Relaxed point defects in Sr4Ga2O6Te (I4/mmm)

Each is one defect in a periodic cell, named by the atoms that it adds and removes. Nearby atoms may have rearranged, and its site needn't be the most stable one. Unless it was free, the lattice is the bulk crystal's, which may come from another functional.

Ga in place of one Sr atom (Ga19O54Sr35Te9, charge +1), relaxed in r2SCAN+rVV10:
117
Lattice="11.6809 0 0 0 11.6809 0 5.8405 5.8405 13.6967" pbc="T T T"
Te 7.792 0.113 0.007
Te 11.573 3.896 0.008
Te 0.105 7.794 0.007
Te 3.89 11.572 0.009
Te 3.791 3.799 0.088
Te 7.883 7.882 0.089
Sr 1.925 1.926 1.943
Sr 5.819 1.955 1.928
Sr 9.73 1.95 1.948
Sr 1.954 5.821 1.929
Sr 5.839 5.843 1.874
Sr 9.726 5.864 1.929
Sr 1.95 9.732 1.948
Sr 5.861 9.73 1.929
Sr 9.757 9.76 1.945
O 7.781 1.96 3.532
O 5.843 3.9 3.539
O 9.724 3.902 3.532
O 3.897 5.845 3.539
O 7.783 5.84 3.538
O 11.681 5.843 3.55
O 1.958 7.783 3.532
O 5.837 7.786 3.538
O 3.899 9.726 3.532
O 3.889 1.94 3.567
O 11.67 1.949 3.562
O 1.938 3.891 3.567
O 9.743 7.794 3.568
O 7.792 9.745 3.569
O 11.692 9.736 3.563
O 1.947 11.673 3.562
O 5.841 11.683 3.551
O 9.734 11.694 3.564
Ga 3.892 3.893 3.892
Ga 7.783 3.9 3.917
Ga 11.674 3.898 3.905
Ga 3.898 7.785 3.918
Ga 7.788 7.79 3.893
Ga 11.688 7.786 3.905
Ga 3.897 11.676 3.905
Ga 7.785 11.69 3.906
Ga 11.681 11.683 3.905
Sr 5.84 5.841 5.482
Sr 9.732 5.846 5.486
Sr 13.63 5.837 5.486
Sr 5.845 9.733 5.486
Sr 9.733 9.734 5.491
Sr 13.627 9.737 5.507
Sr 5.836 13.631 5.485
Sr 9.736 13.628 5.507
Sr 13.629 13.63 5.492
O 3.895 3.897 5.77
O 7.796 3.888 5.786
O 11.66 3.894 5.778
O 3.886 7.798 5.787
O 7.786 7.788 5.771
O 11.703 7.793 5.779
O 3.891 11.663 5.778
O 7.79 11.706 5.779
O 11.682 11.683 5.77
O 5.839 5.839 7.928
O 9.741 5.844 7.92
O 13.617 5.836 7.92
O 5.843 9.742 7.92
O 5.835 13.618 7.92
O 9.775 9.776 7.952
O 13.569 9.793 7.976
O 9.792 13.57 7.977
O 13.584 13.586 7.953
Sr 11.68 11.681 8.146
Sr 3.896 3.897 8.199
Sr 7.789 3.891 8.206
Sr 11.676 3.902 8.19
Sr 3.889 7.791 8.206
Sr 7.781 7.783 8.199
Sr 11.683 7.779 8.19
Sr 3.9 11.678 8.19
Sr 7.778 11.685 8.19
Ga 5.839 5.84 9.797
Ga 9.744 5.836 9.79
Ga 13.615 5.844 9.79
Ga 5.835 9.745 9.79
Ga 9.729 9.731 9.821
Ga 5.844 13.616 9.79
Ga 13.629 13.631 9.822
Ga 13.618 9.743 9.854
Ga 9.742 13.619 9.855
O 7.798 5.833 10.143
O 15.56 5.846 10.143
O 5.833 7.799 10.144
O 9.752 7.8 10.137
O 13.582 7.803 10.129
O 7.798 9.752 10.137
O 15.557 9.778 10.129
O 7.803 13.583 10.129
O 15.56 13.608 10.137
O 5.846 15.561 10.144
O 9.777 15.558 10.128
O 13.607 15.561 10.137
O 11.679 5.84 10.152
O 5.839 11.681 10.152
O 11.663 9.87 10.302
O 9.87 11.664 10.304
O 13.487 11.696 10.305
O 11.695 13.487 10.307
Ga 11.677 11.676 11.315
Sr 7.773 7.774 11.78
Sr 11.632 7.786 11.795
Sr 15.548 7.812 11.755
Sr 7.785 11.633 11.794
Sr 15.574 11.729 11.794
Sr 7.812 15.549 11.754
Sr 11.726 15.576 11.794
Sr 15.586 15.588 11.779
Te 13.394 9.97 13.356
Te 9.97 13.391 13.363
Te 5.835 5.835 13.676

Ga in place of one Sr atom (Ga19O54Sr35Te9, charge -1), relaxed in r2SCAN+rVV10:
117
Lattice="11.6809 0 0 0 11.6809 0 5.8405 5.8405 13.6967" pbc="T T T"
Te 3.882 3.886 0.037
Te 7.803 3.887 0.034
Te 3.882 7.801 0.033
Te 7.801 7.8 0.036
Sr 5.841 5.841 1.828
Sr 1.943 1.943 1.919
Sr 5.842 1.949 1.907
Sr 9.741 1.942 1.918
Sr 1.948 5.841 1.907
Sr 9.734 5.841 1.908
Sr 1.943 9.742 1.918
Sr 5.841 9.737 1.908
Sr 9.74 9.742 1.919
O 3.894 1.946 3.548
O 7.79 1.945 3.547
O 1.944 3.895 3.548
O 5.841 3.897 3.522
O 9.739 3.895 3.547
O 3.895 5.842 3.52
O 7.787 5.841 3.522
O 11.682 5.843 3.541
O 1.945 7.79 3.548
O 5.84 7.788 3.52
O 9.737 7.791 3.547
O 3.894 9.739 3.548
O 7.789 9.739 3.548
O 11.683 9.737 3.549
O 1.948 11.683 3.55
O 5.841 11.684 3.542
O 11.683 1.948 3.552
O 9.737 11.683 3.552
Ga 3.9 3.901 3.873
Ga 7.783 3.899 3.874
Ga 11.682 3.898 3.899
Ga 3.899 7.783 3.875
Ga 7.781 7.782 3.874
Ga 11.681 7.787 3.898
Ga 3.897 11.683 3.899
Ga 7.786 11.682 3.898
Ga 11.683 11.683 3.911
Sr 5.841 5.84 5.462
Sr 9.727 5.841 5.481
Sr 13.637 5.842 5.481
Sr 5.842 9.727 5.481
Sr 9.731 9.73 5.484
Sr 13.634 9.731 5.484
Sr 5.842 13.637 5.481
Sr 9.731 13.634 5.484
Sr 13.634 13.633 5.484
O 3.903 3.905 5.752
O 7.781 3.903 5.752
O 11.681 3.904 5.77
O 3.905 7.779 5.753
O 7.778 7.78 5.752
O 11.681 7.785 5.769
O 3.9 11.685 5.77
O 7.782 11.684 5.769
O 11.684 11.681 5.783
O 5.839 5.837 7.911
O 9.734 5.84 7.92
O 13.627 5.84 7.919
O 5.839 9.734 7.92
O 9.684 9.689 7.901
O 13.676 9.686 7.901
O 5.839 13.626 7.92
O 9.691 13.67 7.902
O 13.668 13.673 7.902
Sr 3.89 3.89 8.197
Sr 7.789 3.891 8.198
Sr 11.681 3.899 8.201
Sr 3.891 7.79 8.197
Sr 7.788 7.789 8.197
Sr 11.68 7.779 8.2
Sr 3.9 11.68 8.202
Sr 7.781 11.68 8.201
Sr 11.68 11.681 8.242
Ga 5.84 5.838 9.785
Ga 9.738 5.84 9.797
Ga 13.623 5.839 9.797
Ga 5.84 9.738 9.798
Ga 9.737 9.737 9.776
Ga 13.622 9.736 9.776
Ga 5.84 13.622 9.797
Ga 9.737 13.622 9.778
Ga 13.622 13.622 9.778
O 11.679 9.713 10.038
O 9.716 11.679 10.045
O 13.644 11.679 10.043
O 7.786 5.839 10.142
O 15.574 5.838 10.142
O 5.839 7.785 10.142
O 11.679 13.642 10.05
O 5.839 15.573 10.143
O 11.68 5.84 10.154
O 9.729 7.786 10.153
O 13.631 7.785 10.154
O 7.785 9.728 10.153
O 15.574 9.729 10.154
O 5.839 11.68 10.155
O 7.786 13.63 10.153
O 15.572 13.63 10.153
O 9.73 15.573 10.152
O 13.63 15.573 10.153
Sr 7.788 7.788 11.771
Sr 11.681 7.846 11.767
Sr 15.573 7.787 11.772
Sr 7.845 11.678 11.766
Ga 11.678 11.683 11.757
Sr 15.516 11.679 11.766
Sr 11.681 15.519 11.766
Sr 7.788 15.573 11.771
Sr 15.572 15.573 11.772
Te 9.74 5.835 13.677
Te 13.621 5.838 13.679
Te 5.84 9.746 13.68
Te 5.841 13.62 13.68
Te 5.84 17.516 13.686
